Relaxed surfaces of GeTi4C3 (R-3m)

Miller indices refer to the conventional cell with roughly a = 3.1 Å, c = 34.1 Å. A slab's termination, or an adsorbate's site, needn't be the most stable one. Unless it was free, the lattice is the bulk crystal's, which may come from another functional.

A (01-18) slab (15 C, 5 Ge and 20 Ti atoms), relaxed in r2SCAN:
40
Lattice="3.09 0 0 0 13.4536 0 0 0 24.4938" pbc="T T F"
Ge 1.545 6.417 7.416
Ti 0 4.098 7.503
C 1.545 2.756 7.562
C 1.545 13.12 7.728
Ti 0 1.125 7.774
C 1.545 10.054 7.855
Ti 0 11.636 7.94
Ti 0 8.698 8.004
Ti 1.545 2.702 9.704
C 0 1.309 9.861
Ge 0 4.986 9.945
Ti 1.545 13.18 9.95
C 0 11.675 10.004
C 0 8.588 10.087
Ti 1.545 10.189 10.105
Ti 1.545 7.213 10.268
Ti 0 1.267 11.958
C 1.545 13.337 12.144
Ge 1.545 3.518 12.247
C 1.545 10.244 12.247
Ti 0 11.74 12.164
C 1.545 7.152 12.35
Ti 0 8.748 12.329
Ti 0 5.769 12.536
Ti 1.545 13.276 14.226
Ti 1.545 10.3 14.389
C 0 11.901 14.407
Ge 0 2.049 14.548
Ti 1.545 7.309 14.544
C 0 8.813 14.49
C 0 5.726 14.633
Ti 1.545 4.334 14.79
Ti 0 11.79 16.49
Ti 0 8.853 16.554
C 1.545 10.434 16.639
Ti 0 5.91 16.72
C 1.545 7.369 16.766
C 1.545 4.279 16.932
Ti 0 2.937 16.991
Ge 1.545 0.618 17.077

A (0 1 -1 14) slab (18 C, 6 Ge and 24 Ti atoms), relaxed in r2SCAN:
48
Lattice="3.09 0 0 0 16.9124 0 0 0 25.4282" pbc="T T F"
Ti 0 9.325 7.42
C 1.545 10.602 7.583
Ge 0 5.129 8.005
Ti 0 12.146 8.122
C 1.545 13.58 8.314
Ti 0 14.979 8.763
C 1.545 16.568 8.939
Ti 1.545 7.208 9.125
Ti 0 0.969 9.173
C 0 8.593 9.319
Ge 1.545 3.323 9.512
Ti 1.545 10.139 9.805
C 0 11.593 10.108
Ti 1.545 13.061 10.482
Ti 0 5.203 10.846
C 0 14.593 10.837
Ti 1.545 15.994 11.046
C 1.545 6.588 11.061
Ti 0 8.127 11.519
Ge 0 1.203 11.71
C 1.545 9.584 11.851
Ti 0 11.05 12.184
Ti 1.545 3.179 12.577
C 1.545 12.585 12.618
C 0 4.56 12.81
Ti 0 13.967 12.851
Ti 1.545 6.095 13.244
C 0 7.561 13.578
Ge 1.545 15.943 13.718
Ti 1.545 9.019 13.909
Ti 0 1.151 14.383
C 0 10.558 14.367
C 1.545 2.552 14.591
Ti 1.545 11.942 14.583
Ti 0 4.085 14.946
C 1.545 5.552 15.32
Ti 0 7.007 15.623
Ge 0 13.822 15.916
C 1.545 8.552 16.11
Ti 0 9.937 16.304
Ti 1.545 16.176 16.255
C 0 0.577 16.49
Ti 1.545 2.166 16.665
C 0 3.566 17.114
Ti 1.545 5 17.306
Ge 1.545 12.016 17.423
C 0 6.543 17.845
Ti 1.545 7.821 18.008

A (0001) slab (3 C, 1 Ge and 4 Ti atoms), relaxed in r2SCAN with the first 3 atoms held:
8
Lattice="3.09 0 0 -1.545 2.676 0 0 0 24.0011" pbc="T T F"
C 0 0 10.949
Ti 1.545 0.892 12.148
C 0 1.784 13.483
Ti 0 0 7.377
C 1.545 0.892 8.376
Ti 0 1.784 9.761
Ti 0 0 14.546
Ge 1.545 0.892 16.814

A (0 1 -1 11) slab (36 C, 12 Ge and 48 Ti atoms), relaxed in r2SCAN:
96
Lattice="3.09 0 0 0 30.09 0 0 0 26.8716" pbc="T T F"
Ge 0 0.028 7.286
Ti 1.545 2.321 8.053
C 0 3.674 8.09
Ti 0 17.326 8.091
C 1.545 18.625 8.063
Ti 1.545 5.232 8.414
C 0 6.726 8.426
Ti 0 20.241 8.375
C 1.545 21.7 8.364
Ti 0 23.162 8.624
C 1.545 24.792 8.629
Ti 1.545 8.163 8.693
C 0 9.81 8.738
Ti 0 26.118 8.795
Ti 1.545 11.15 8.904
Ge 1.545 28.537 8.918
Ge 0 13.493 8.99
Ti 0 0.513 10.013
Ti 1.545 15.489 10.032
C 1.545 1.899 10.079
C 0 16.902 10.075
Ti 0 3.473 10.335
Ti 1.545 18.481 10.33
C 0 19.962 10.423
C 1.545 4.954 10.461
Ti 0 6.442 10.637
Ti 1.545 21.462 10.575
C 0 23.031 10.713
C 1.545 8.012 10.79
Ti 0 9.408 10.84
Ti 1.545 24.434 10.763
Ge 0 26.643 11.338
Ge 1.545 11.581 11.451
C 0 0.092 12.04
Ti 0 13.72 12.044
Ti 1.545 28.788 11.975
C 1.545 15.12 12.052
Ti 1.545 1.691 12.299
Ti 0 16.72 12.303
C 0 3.175 12.447
C 1.545 18.208 12.438
Ti 1.545 4.682 12.609
Ti 0 19.712 12.568
C 0 6.249 12.829
C 1.545 21.281 12.774
Ti 0 22.679 12.772
Ti 1.545 7.645 12.858
Ge 1.545 24.847 13.394
Ge 0 9.816 13.478
Ti 0 27.019 14.013
C 1.545 28.415 14.042
Ti 1.545 11.985 14.1
C 0 13.382 14.097
Ti 1.545 14.952 14.304
Ti 0 29.982 14.262
C 1.545 1.399 14.425
C 0 16.455 14.433
Ti 0 2.882 14.573
Ti 1.545 17.944 14.568
C 1.545 4.482 14.832
C 0 19.544 14.82
Ti 1.545 20.943 14.828
Ti 0 5.876 14.897
Ge 0 23.083 15.42
Ge 1.545 8.021 15.534
Ti 1.545 25.255 16.032
Ti 0 10.229 16.109
C 0 26.651 16.081
C 1.545 11.633 16.158
Ti 1.545 28.222 16.235
Ti 0 13.201 16.296
C 1.545 14.701 16.449
C 0 29.71 16.41
Ti 1.545 1.1 16.537
Ti 0 16.183 16.541
C 0 2.674 16.793
C 1.545 17.762 16.796
Ti 0 19.175 16.84
Ti 1.545 4.06 16.858
Ge 1.545 21.17 17.882
Ge 0 6.126 17.953
Ti 0 23.514 17.967
Ti 1.545 8.546 18.076
C 1.545 24.854 18.134
C 0 9.871 18.243
Ti 1.545 11.501 18.248
Ti 0 26.5 18.178
C 1.545 27.938 18.446
C 0 12.963 18.508
Ti 1.545 14.422 18.496
Ti 0 29.432 18.457
C 1.545 0.9 18.782
Ti 0 2.253 18.819
C 0 16.038 18.809
Ti 1.545 17.338 18.78
Ge 1.545 4.546 19.585

A (0 1 -1 11) slab (18 C, 6 Ge and 24 Ti atoms), relaxed in r2SCAN with the first 16 atoms held:
48
Lattice="3.09 0 0 1.545 15.045 0 0 0 26.1756" pbc="T T F"
Ge 1.545 11.554 11.407
C 3.09 0.075 12.121
Ti 3.09 13.731 12.103
Ti 1.545 1.668 12.315
C 3.09 3.159 12.421
Ti 1.545 4.65 12.528
C 3.09 6.244 12.722
Ti 1.545 7.633 12.74
Ge 3.09 9.809 13.436
Ti 1.545 11.986 14.132
C 3.09 13.374 14.15
Ti 1.545 14.968 14.344
C 1.545 1.414 14.45
Ti 3.09 2.905 14.556
C 1.545 4.499 14.751
Ti 3.09 5.887 14.768
Ge 1.545 14.964 7.336
Ti 1.545 2.218 8.055
C 3.09 3.576 8.06
Ti 1.545 5.147 8.346
C 3.09 6.645 8.344
Ti 1.545 8.096 8.604
C 3.09 9.735 8.633
Ti 1.545 11.058 8.816
Ge 3.09 13.427 9.016
Ti 3.09 0.448 10.069
C 1.545 1.832 10.089
Ti 3.09 3.414 10.3
C 1.545 4.9 10.395
Ti 3.09 6.401 10.541
C 1.545 7.971 10.692
Ti 3.09 9.378 10.756
Ge 1.545 8.048 15.421
Ti 3.09 10.229 16.104
C 1.545 11.631 16.174
Ti 3.09 13.202 16.326
C 1.545 14.707 16.482
Ti 1.545 1.15 16.558
C 3.09 2.732 16.789
Ti 1.545 4.151 16.805
Ge 3.09 6.139 17.854
Ti 1.545 8.491 18.003
C 3.09 9.828 18.206
Ti 1.545 11.476 18.256
C 3.09 12.948 18.533
Ti 1.545 14.419 18.521
C 1.545 1.01 18.822
Ti 3.09 2.311 18.777

A (0 1 -1 20) slab (24 C, 8 Ge and 32 Ti atoms), relaxed in r2SCAN with the first 30 atoms held:
64
Lattice="3.09 0 0 0 21.1742 0 0 0 27.9708" pbc="T T F"
C 0 12.083 11.556
Ti 1.545 0.512 11.674
C 1.545 6.96 11.823
Ge 1.545 17.547 11.823
Ti 1.545 13.408 11.973
C 0 1.837 12.09
Ti 0 8.358 12.353
Ti 1.545 3.308 12.735
C 1.545 9.828 12.998
Ti 0 19.432 13.116
C 0 4.705 13.265
Ge 0 15.292 13.265
Ti 0 11.153 13.414
C 1.545 20.757 13.532
Ti 1.545 6.103 13.795
Ti 0 1.053 14.176
C 0 7.573 14.439
Ti 1.545 17.177 14.557
C 1.545 2.451 14.706
Ge 1.545 13.038 14.706
Ti 1.545 8.898 14.855
C 0 18.502 14.973
Ti 0 3.848 15.236
Ti 1.545 19.973 15.617
C 1.545 5.319 15.881
Ti 0 14.922 15.998
C 0 0.196 16.147
Ge 0 10.783 16.147
Ti 0 6.644 16.297
C 1.545 16.247 16.414
Ti 0 7.375 7.41
Ge 0 3.006 7.549
C 1.545 8.613 7.752
Ti 0 10.075 8.509
Ge 1.545 1.041 8.624
Ti 1.545 4.969 8.799
C 1.545 11.475 8.912
C 0 6.34 9.161
Ti 0 12.799 9.58
Ti 1.545 7.808 9.876
C 1.545 14.359 10.056
Ti 0 2.785 10.274
Ge 0 19.604 10.323
C 0 9.214 10.382
Ti 0 15.582 10.598
C 1.545 4.119 10.657
Ti 1.545 10.611 10.963
Ti 0 5.569 11.299
Ti 1.545 1.58 16.672
Ti 0 17.713 17.007
C 0 3.09 17.383
Ti 1.545 12.753 17.366
Ge 1.545 8.565 17.637
C 1.545 19.104 17.584
Ti 1.545 4.398 17.706
C 0 13.969 17.914
Ti 0 20.487 18.096
Ti 1.545 15.526 18.392
C 1.545 0.8 18.799
C 0 16.841 19.055
Ti 0 2.082 19.169
Ti 1.545 18.245 19.463
C 0 19.689 20.22
Ti 1.545 20.929 20.572

A (0 1 -1 17) slab (21 C, 7 Ge and 28 Ti atoms), relaxed in r2SCAN with the first 21 atoms held:
56
Lattice="3.09 0 0 1.545 18.9744 0 0 0 26.8859" pbc="T T F"
Ti 3.09 6.71 11.412
Ti 1.545 14.585 11.493
C 1.545 8.144 11.834
Ti 1.545 1.704 12.175
Ti 3.09 9.578 12.257
C 3.09 3.056 12.49
Ge 3.09 16.562 12.639
C 1.545 11.093 12.788
Ti 1.545 4.572 13.021
Ti 3.09 12.446 13.102
C 3.09 6.006 13.443
Ti 1.545 18.54 13.784
Ti 1.545 7.439 13.865
C 1.545 0.918 14.098
Ge 1.545 14.423 14.247
C 3.09 8.955 14.396
Ti 3.09 2.433 14.629
Ti 1.545 10.307 14.71
C 1.545 3.867 15.051
Ti 3.09 16.401 15.392
Ti 3.09 5.301 15.474
Ti 3.09 8.21 7.407
C 1.545 9.473 7.648
Ge 3.09 3.928 7.823
Ti 3.09 10.992 8.291
C 1.545 12.423 8.584
Ti 1.545 5.937 8.97
Ge 1.545 1.987 9.068
C 3.09 7.325 9.239
Ti 3.09 13.793 9.151
C 1.545 15.387 9.523
Ti 1.545 8.84 9.831
Ti 3.09 16.649 9.981
C 3.09 10.278 10.224
Ti 3.09 3.851 10.592
Ti 1.545 11.716 10.697
Ge 1.545 18.804 10.82
C 1.545 5.212 10.883
C 3.09 13.214 11.168
C 1.545 17.768 15.713
C 1.545 6.824 16.051
Ge 3.09 12.11 16.148
Ti 1.545 0.293 16.19
Ti 3.09 8.203 16.305
C 3.09 1.727 16.661
Ti 1.545 14.343 16.896
Ti 1.545 3.143 17.062
C 3.09 15.598 17.368
Ge 1.545 10.173 17.56
C 3.09 4.689 17.654
Ti 1.545 17.185 17.734
Ti 1.545 6.004 17.913
C 3.09 18.553 18.298
Ti 3.09 1.009 18.596
C 1.545 2.513 19.241
Ti 3.09 3.775 19.5

A (0001) slab (6 C, 2 Ge and 8 Ti atoms), relaxed in r2SCAN:
16
Lattice="3.09 0 0 0 5.3521 0 0 0 26.105" pbc="T T F"
Ge 0 5.304 7.439
Ti 1.545 0.863 9.461
Ti 0 3.589 9.462
C 0 1.793 10.497
C 1.545 4.444 10.509
Ti 1.545 2.674 11.849
Ti 0 0 11.87
C 1.545 0.892 13.053
C 0 3.568 13.053
Ti 0 1.784 14.235
Ti 1.545 4.462 14.256
C 1.545 2.692 15.596
C 0 5.344 15.608
Ti 1.545 0.921 16.644
Ti 0 3.547 16.643
Ge 0 1.832 18.666

A (01-15) slab (30 C, 10 Ge and 40 Ti atoms), relaxed in r2SCAN:
80
Lattice="3.09 0 0 0 24.4922 0 0 0 27.1612" pbc="T T F"
Ti 1.545 21.993 7.456
Ge 0 24.243 7.527
Ti 0 9.924 7.65
C 0 20.723 7.777
C 1.545 8.7 7.911
Ti 1.545 19.237 8.35
Ti 0 7.183 8.49
C 0 17.826 8.604
C 1.545 5.77 8.675
Ti 0 4.371 9.126
Ti 1.545 16.442 9.104
C 1.545 2.829 9.282
C 0 14.915 9.318
Ti 0 1.531 9.581
Ge 0 11.43 9.637
Ge 1.545 23.612 9.603
Ti 1.545 13.625 9.713
Ti 0 21.225 9.893
Ti 1.545 9.121 10.104
C 1.545 19.887 10.342
C 0 7.759 10.506
Ti 0 18.355 10.761
Ti 1.545 6.221 10.856
C 1.545 16.897 11.118
C 0 4.741 11.157
Ti 1.545 3.29 11.485
Ti 0 15.457 11.508
C 0 1.695 11.708
C 1.545 13.88 11.784
Ti 1.545 0.369 12.091
Ti 0 12.547 12.218
Ge 0 22.562 12.19
Ge 1.545 10.306 12.446
Ti 1.545 20.277 12.398
Ti 0 8.061 12.576
C 0 18.957 12.87
C 1.545 6.726 12.989
Ti 1.545 17.397 13.213
Ti 0 5.159 13.269
C 1.545 3.687 13.581
C 0 15.933 13.581
Ti 0 2.214 13.893
Ti 1.545 14.468 13.948
C 1.545 0.647 14.172
C 0 12.909 14.291
Ti 0 23.805 14.585
Ge 1.545 21.559 14.716
Ti 1.545 11.589 14.763
Ti 0 19.318 14.944
Ge 0 9.303 14.971
Ti 1.545 7.004 15.07
C 1.545 17.985 15.377
C 0 5.678 15.453
Ti 1.545 4.083 15.676
Ti 0 16.408 15.653
C 0 2.632 16.005
C 1.545 14.969 16.043
Ti 1.545 1.152 16.306
Ti 0 13.51 16.4
C 0 24.106 16.656
C 1.545 11.979 16.819
Ti 1.545 22.744 17.057
Ti 0 10.641 17.268
Ti 1.545 18.24 17.448
Ge 0 20.435 17.524
Ti 0 5.842 17.58
Ge 1.545 8.254 17.558
C 0 16.95 17.843
C 1.545 4.544 17.879
Ti 0 3.002 18.035
Ti 1.545 15.423 18.057
C 1.545 1.603 18.486
C 0 14.039 18.558
Ti 0 0.19 18.671
Ti 1.545 12.628 18.811
C 1.545 23.165 19.25
C 0 11.142 19.384
Ti 0 21.942 19.512
Ge 0 7.622 19.634
Ti 1.545 9.872 19.705
